Relaxed point defects in Bi2GeTe4 (R-3m)

Each is one defect in a periodic cell, named by the atoms that it adds and removes. Nearby atoms may have rearranged, and its site needn't be the most stable one. Unless it was free, the lattice is the bulk crystal's, which may come from another functional.

In in place of one Ge atom (Bi32Ge15InTe64, charge -1), relaxed in r2SCAN+rVV10:
112
Lattice="8.6708 -5.0061 -13.9742 0 10.0121 -13.9742 8.6708 5.0061 13.9742" pbc="T T T"
Te 8.65 4.998 -22.392
Te 8.691 2.531 -19.557
Te 6.533 6.257 -19.553
Te 10.83 6.254 -19.563
Bi 8.686 -0.005 -17.754
Bi 6.535 3.757 -17.782
Bi 10.844 3.762 -17.779
Bi 4.346 7.511 -17.752
Bi 8.687 7.491 -17.778
Bi 13.022 7.499 -17.754
Te 8.667 -2.415 -15.703
Te 6.496 1.263 -15.65
Te 10.838 1.269 -15.653
Te 4.348 5.001 -15.651
Te 8.669 5.008 -15.652
Te 12.997 5.001 -15.652
Te 2.242 8.726 -15.704
Te 15.09 8.717 -15.71
Te 6.516 8.763 -15.652
Te 10.826 8.758 -15.65
Ge 10.832 -1.244 -13.979
Ge 4.334 2.505 -13.973
Ge 8.666 2.501 -13.979
Ge 13.002 2.505 -13.973
Ge 2.181 6.253 -13.976
Ge 6.505 6.265 -13.978
Ge 10.839 6.257 -13.978
Ge 12.998 10.012 -13.968
Te 8.665 -0.003 -12.307
Te 6.503 3.755 -12.304
Te 10.836 3.752 -12.303
Te 4.337 7.511 -12.305
Te 8.672 7.51 -12.304
Te 13.007 7.506 -12.305
Bi 8.651 -2.504 -10.195
Bi 6.479 1.249 -10.194
Bi 10.818 1.247 -10.192
Bi 4.311 5.013 -10.192
Bi 8.654 5.011 -10.199
Bi 12.996 5.009 -10.188
Bi 2.151 8.77 -10.191
Bi 6.486 8.774 -10.192
Bi 10.832 8.772 -10.188
Bi 15.163 8.766 -10.199
Te 6.483 -1.259 -8.416
Te 10.813 -1.259 -8.411
Te 4.32 2.498 -8.418
Te 8.646 2.5 -8.425
Te 12.976 2.497 -8.418
Te 2.146 6.25 -8.413
Te 10.817 6.249 -8.421
Te 6.486 6.253 -8.423
Te 15.156 6.252 -8.412
Te 4.319 10.012 -8.415
Te 8.655 10.001 -8.417
Te 12.991 10.006 -8.412
Te 4.349 0.01 -5.561
Te 8.686 0.015 -5.554
Te 13.019 0.003 -5.556
Te 2.185 3.761 -5.561
Te 6.522 3.766 -5.551
Te 10.852 3.763 -5.55
Te 15.192 3.763 -5.56
Te 4.364 7.519 -5.553
Te 13.019 7.517 -5.556
Te 6.527 11.273 -5.56
Te 10.856 11.273 -5.557
Te 8.692 7.516 -5.549
Bi 2.177 1.248 -3.775
Bi 6.508 1.244 -3.783
Bi 10.854 1.242 -3.78
Bi 15.188 1.243 -3.781
Bi 4.342 5.007 -3.784
Bi 8.684 5.005 -3.773
Bi 13.028 5.002 -3.782
Bi 6.521 8.769 -3.78
Bi 10.86 8.766 -3.779
Bi 8.688 12.52 -3.774
Te 4.333 2.509 -1.667
Te 8.667 2.506 -1.669
Te 13.003 2.504 -1.667
Te 6.501 6.265 -1.669
Te 10.837 6.26 -1.668
Te 8.675 10.018 -1.665
In 0 0 0.001
Ge 4.342 0.01 0.001
Ge 8.668 0.004 0
Ge 6.498 3.761 0.005
Ge 10.832 3.754 0.006
Ge 15.161 3.761 0.001
Ge 8.67 7.515 0.006
Ge 6.506 11.259 0.006
Te 2.25 1.298 1.737
Te 6.514 1.26 1.679
Te 10.824 1.253 1.678
Te 15.099 1.288 1.732
Te 4.343 5.015 1.68
Te 8.668 5.006 1.681
Te 12.992 5.013 1.677
Te 6.499 8.748 1.68
Te 10.842 8.751 1.677
Te 8.673 12.428 1.731
Bi 4.316 2.515 3.782
Bi 8.654 2.525 3.809
Bi 12.994 2.503 3.778
Bi 6.495 6.254 3.808
Bi 10.806 6.257 3.807
Bi 8.653 10.017 3.78
Te 6.508 3.76 5.59
Te 10.808 3.758 5.58
Te 8.65 7.482 5.584
Te 8.689 5.016 8.42

In in place of one Ge atom (Bi32Ge15InTe64, charge +1), relaxed in r2SCAN+rVV10:
112
Lattice="8.6708 -5.0061 -13.9742 0 10.0121 -13.9742 8.6708 5.0061 13.9742" pbc="T T T"
Te 8.645 5.001 -22.393
Te 8.689 2.531 -19.541
Te 6.534 6.26 -19.544
Te 10.843 6.254 -19.546
Bi 8.687 0.032 -17.791
Bi 10.857 3.749 -17.751
Bi 6.51 3.756 -17.752
Bi 4.379 7.491 -17.783
Bi 8.682 7.517 -17.754
Bi 12.99 7.492 -17.794
Te 8.672 -2.488 -15.642
Te 6.505 1.256 -15.642
Te 10.835 1.251 -15.64
Te 4.33 5.01 -15.644
Te 8.668 5.009 -15.645
Te 13.007 5.011 -15.643
Te 2.181 8.754 -15.637
Te 6.494 8.761 -15.644
Te 10.842 8.763 -15.647
Te 15.169 8.758 -15.647
Ge 6.492 -1.215 -13.979
Ge 10.851 -1.223 -13.975
Ge 4.335 2.505 -13.974
Ge 8.669 2.513 -13.971
Ge 6.501 6.252 -13.972
Ge 10.832 6.256 -13.976
Ge 4.368 10.004 -13.973
Te 8.673 0.007 -12.302
Te 6.503 3.755 -12.302
Te 10.838 3.754 -12.306
Te 4.338 7.502 -12.303
Te 8.667 7.506 -12.307
Te 13.002 7.503 -12.308
Bi 8.664 -2.485 -10.181
Bi 6.495 1.265 -10.196
Bi 10.825 1.266 -10.197
Bi 4.327 5.01 -10.197
Bi 8.657 5.01 -10.196
Bi 12.984 5.009 -10.203
Bi 2.154 8.765 -10.192
Bi 6.492 8.752 -10.201
Bi 10.817 8.751 -10.207
Bi 15.147 8.752 -10.188
Te 6.487 -1.252 -8.424
Te 10.826 -1.249 -8.411
Te 4.315 2.497 -8.419
Te 8.656 2.499 -8.418
Te 12.992 2.499 -8.42
Te 6.484 6.247 -8.42
Te 10.822 6.248 -8.421
Te 15.147 6.241 -8.418
Te 2.151 6.255 -8.42
Te 4.318 9.997 -8.414
Te 8.652 9.998 -8.424
Te 12.978 9.996 -8.43
Te 8.69 0.015 -5.555
Te 13.024 0.015 -5.564
Te 2.194 3.771 -5.558
Te 6.521 3.765 -5.555
Te 10.857 3.765 -5.557
Te 15.19 3.757 -5.557
Te 4.348 7.513 -5.556
Te 8.686 7.513 -5.558
Te 13.026 7.517 -5.557
Te 6.514 11.259 -5.565
Te 10.855 11.266 -5.555
Te 4.363 0.017 -5.547
Bi 15.185 1.246 -3.785
Bi 2.194 1.259 -3.789
Bi 6.525 1.262 -3.77
Bi 10.85 1.261 -3.777
Bi 4.357 5.001 -3.771
Bi 8.686 5.002 -3.779
Bi 13.015 5.004 -3.779
Bi 6.517 8.744 -3.777
Bi 10.846 8.747 -3.78
Bi 8.678 12.497 -3.799
Te 4.339 2.507 -1.669
Te 8.676 2.507 -1.67
Te 13.004 2.509 -1.675
Te 6.504 6.259 -1.669
Te 10.84 6.259 -1.674
Te 8.668 10.004 -1.674
In 0.001 -0.002 -0.004
Ge 8.672 0.001 -0.001
Ge 12.978 0.004 -0.007
Ge 6.511 3.754 0
Ge 10.842 3.76 -0.003
Ge 4.335 7.508 0
Ge 8.673 7.5 -0.005
Ge 6.489 11.232 -0.002
Ge 10.851 11.23 -0.001
Te 6.503 1.249 1.67
Te 2.171 1.253 1.669
Te 10.845 1.251 1.668
Te 15.165 1.256 1.66
Te 4.334 5 1.667
Te 8.673 5.003 1.67
Te 13.011 5.004 1.668
Te 6.506 8.762 1.664
Te 10.836 8.757 1.668
Te 8.669 12.497 1.665
Bi 4.351 2.52 3.818
Bi 8.66 2.495 3.774
Bi 12.963 2.522 3.805
Bi 6.484 6.262 3.776
Bi 10.832 6.258 3.776
Bi 8.655 9.98 3.816
Te 6.498 3.758 5.567
Te 10.806 3.751 5.564
Te 8.653 7.481 5.565
Te 8.694 5.012 8.414

In in place of one Ge atom (Bi32Ge15InTe64, atomic moments summing to 0.6 μB), relaxed in r2SCAN+rVV10:
112
Lattice="8.6708 -5.0061 -13.9742 0 10.0121 -13.9742 8.6708 5.0061 13.9742" pbc="T T T"
Te 8.647 4.998 -22.395
Te 8.691 2.522 -19.544
Te 6.53 6.261 -19.543
Te 10.845 6.258 -19.55
Bi 8.688 0.006 -17.767
Bi 6.523 3.755 -17.768
Bi 10.853 3.755 -17.765
Bi 4.356 7.506 -17.763
Bi 8.686 7.505 -17.764
Bi 13.015 7.5 -17.77
Te 8.67 -2.45 -15.673
Te 2.211 8.742 -15.67
Te 15.131 8.738 -15.678
Te 6.502 1.259 -15.646
Te 10.837 1.258 -15.645
Te 4.338 5.007 -15.648
Te 8.67 5.009 -15.649
Te 13.004 5.006 -15.647
Te 6.505 8.763 -15.648
Te 10.836 8.761 -15.648
Ge 6.49 -1.23 -13.974
Ge 10.841 -1.232 -13.976
Ge 4.335 2.505 -13.974
Ge 8.667 2.507 -13.973
Ge 13.004 2.504 -13.974
Ge 2.181 6.238 -13.976
Ge 6.503 6.259 -13.975
Ge 10.836 6.258 -13.977
Te 8.669 0.002 -12.304
Te 6.502 3.755 -12.303
Te 10.837 3.753 -12.303
Te 4.336 7.507 -12.304
Te 8.669 7.508 -12.304
Te 13.006 7.506 -12.306
Bi 8.658 -2.496 -10.189
Bi 6.487 1.257 -10.195
Bi 10.819 1.256 -10.196
Bi 4.317 5.011 -10.195
Bi 8.654 5.01 -10.196
Bi 12.99 5.01 -10.195
Bi 2.152 8.767 -10.193
Bi 6.486 8.763 -10.195
Bi 10.825 8.76 -10.196
Bi 15.155 8.759 -10.195
Te 6.488 -1.257 -8.421
Te 10.818 -1.254 -8.412
Te 4.319 2.497 -8.417
Te 8.65 2.499 -8.42
Te 12.981 2.498 -8.42
Te 6.484 6.249 -8.42
Te 10.819 6.248 -8.42
Te 15.152 6.25 -8.415
Te 2.149 6.253 -8.417
Te 4.316 10.003 -8.415
Te 8.653 9.999 -8.419
Te 12.988 9.999 -8.422
Te 4.352 0.015 -5.554
Te 8.689 0.015 -5.555
Te 13.024 0.01 -5.559
Te 2.188 3.763 -5.559
Te 6.521 3.766 -5.554
Te 10.856 3.765 -5.554
Te 15.192 3.759 -5.557
Te 4.358 7.516 -5.555
Te 8.69 7.515 -5.555
Te 13.023 7.516 -5.557
Te 6.523 11.267 -5.562
Te 10.853 11.271 -5.554
Bi 15.189 1.246 -3.78
Bi 2.187 1.254 -3.779
Bi 6.516 1.253 -3.778
Bi 10.854 1.252 -3.778
Bi 4.35 5.004 -3.78
Bi 8.686 5.004 -3.778
Bi 13.024 5.003 -3.78
Bi 6.522 8.757 -3.779
Bi 10.854 8.757 -3.779
Bi 8.684 12.509 -3.784
Te 4.335 2.509 -1.668
Te 8.671 2.506 -1.669
Te 13.005 2.508 -1.67
Te 6.502 6.261 -1.67
Te 10.839 6.259 -1.671
Te 8.672 10.011 -1.67
In -0.001 0 0
Ge 4.352 0.003 0.001
Ge 8.67 0.002 0
Ge 12.989 0.003 0.001
Ge 6.504 3.758 0.004
Ge 10.837 3.757 0.002
Ge 8.673 7.507 0
Ge 6.498 11.245 0.002
Te 2.209 1.275 1.704
Te 6.505 1.253 1.674
Te 10.836 1.251 1.674
Te 15.131 1.272 1.697
Te 4.336 5.007 1.674
Te 8.671 5.005 1.675
Te 13.004 5.008 1.673
Te 6.502 8.755 1.671
Te 10.839 8.755 1.672
Te 8.671 12.463 1.699
Bi 4.326 2.513 3.796
Bi 8.655 2.509 3.791
Bi 12.985 2.507 3.788
Bi 6.488 6.259 3.792
Bi 10.818 6.258 3.793
Bi 8.652 10.007 3.793
Te 6.496 3.756 5.576
Te 10.812 3.751 5.569
Te 8.65 7.49 5.57
Te 8.695 5.014 8.421

In in place of one Ge atom (Bi14Ge6InTe28, charge +1), relaxed in HSE06:
49
Lattice="-10.8385 3.7546 0 -2.1677 11.2636 0 0 -5.0061 -13.9742" pbc="T T T"
Ge -2.162 -1.219 -13.96
Ge -8.659 2.54 -13.96
Ge -4.351 2.464 -13.952
Ge -10.837 6.232 -13.957
Ge -6.515 6.263 -13.969
In -2.166 6.257 -13.957
Ge -6.479 -1.262 -13.947
Te -8.664 0.021 -12.292
Te -4.335 0.006 -12.287
Te -10.835 3.772 -12.293
Te -6.496 3.762 -12.298
Te -2.174 3.759 -12.322
Te -8.648 7.51 -12.299
Te -4.327 7.514 -12.298
Bi -10.829 1.28 -10.157
Bi -6.488 1.298 -10.176
Bi -8.673 5.031 -10.195
Bi -4.349 5.029 -10.217
Bi -10.86 8.768 -10.192
Bi -6.545 8.782 -10.165
Bi -2.163 1.207 -10.112
Te -6.477 6.28 -8.45
Te -2.152 6.272 -8.458
Te -8.676 10.03 -8.462
Te -2.147 -1.248 -8.396
Te -8.637 2.536 -8.43
Te -4.316 2.543 -8.435
Te -10.812 6.288 -8.438
Te -4.328 -0.021 -5.483
Te -10.851 3.74 -5.484
Te -6.528 3.727 -5.493
Te -2.195 3.723 -5.505
Te -8.687 7.468 -5.509
Te -4.369 7.476 -5.513
Te -10.861 11.26 -5.549
Bi -6.457 1.225 -3.775
Bi -2.145 1.242 -3.752
Bi -6.516 8.712 -3.764
Bi -2.175 8.731 -3.786
Bi -10.842 8.806 -3.827
Bi -8.652 4.984 -3.728
Bi -4.332 4.981 -3.746
Te -8.671 10.005 -1.654
Te -8.679 2.498 -1.644
Te -4.359 2.503 -1.641
Te -6.51 6.25 -1.643
Te -2.169 6.239 -1.647
Te -10.831 6.25 -1.618
Te -4.343 9.992 -1.648

In in place of one Ge atom (Bi14Ge6InTe28, charge -1), relaxed in HSE06:
49
Lattice="-10.8385 3.7546 0 -2.1677 11.2636 0 0 -5.0061 -13.9742" pbc="T T T"
Ge -4.331 2.493 -13.969
Ge -6.503 6.252 -13.965
Te -8.586 0.04 -12.252
Te -4.33 0.001 -12.309
Te -10.824 3.743 -12.319
Te -6.489 3.758 -12.319
Te -8.67 7.516 -12.317
Te -2.149 3.651 -12.235
Te -4.421 7.564 -12.234
Bi -6.533 1.245 -10.194
Bi -10.873 1.259 -10.197
Bi -2.193 1.272 -10.215
Bi -8.689 5.012 -10.219
Bi -4.351 5.005 -10.201
Bi -10.825 8.782 -10.193
Bi -6.504 8.767 -10.198
Te -8.666 2.532 -8.462
Te -10.812 6.269 -8.468
Te -6.491 6.251 -8.465
Te -2.146 6.27 -8.465
Te -2.155 -1.291 -8.435
Te -4.289 2.525 -8.439
Te -8.671 10.046 -8.409
Te -4.33 -0.038 -5.58
Te -10.852 3.735 -5.522
Te -2.188 3.738 -5.518
Te -6.506 3.756 -5.521
Te -8.711 7.483 -5.548
Te -4.331 7.478 -5.526
Te -10.843 11.298 -5.548
Bi -6.497 1.239 -3.785
Bi -2.178 1.225 -3.789
Bi -8.647 5.003 -3.786
Bi -4.312 4.998 -3.766
Bi -10.808 8.736 -3.767
Bi -6.466 8.763 -3.793
Bi -2.128 8.751 -3.783
Te -8.578 2.442 -1.749
Te -4.329 2.49 -1.667
Te -6.507 6.248 -1.665
Te -2.171 6.262 -1.665
Te -10.849 6.355 -1.748
Te -8.668 10.005 -1.676
Te -4.414 9.965 -1.734
In -10.836 3.751 -0.005
Ge -6.499 3.764 -0.014
Ge -2.185 3.764 -0.009
Ge -8.673 7.513 -0.013
Ge -10.814 11.248 -0.006
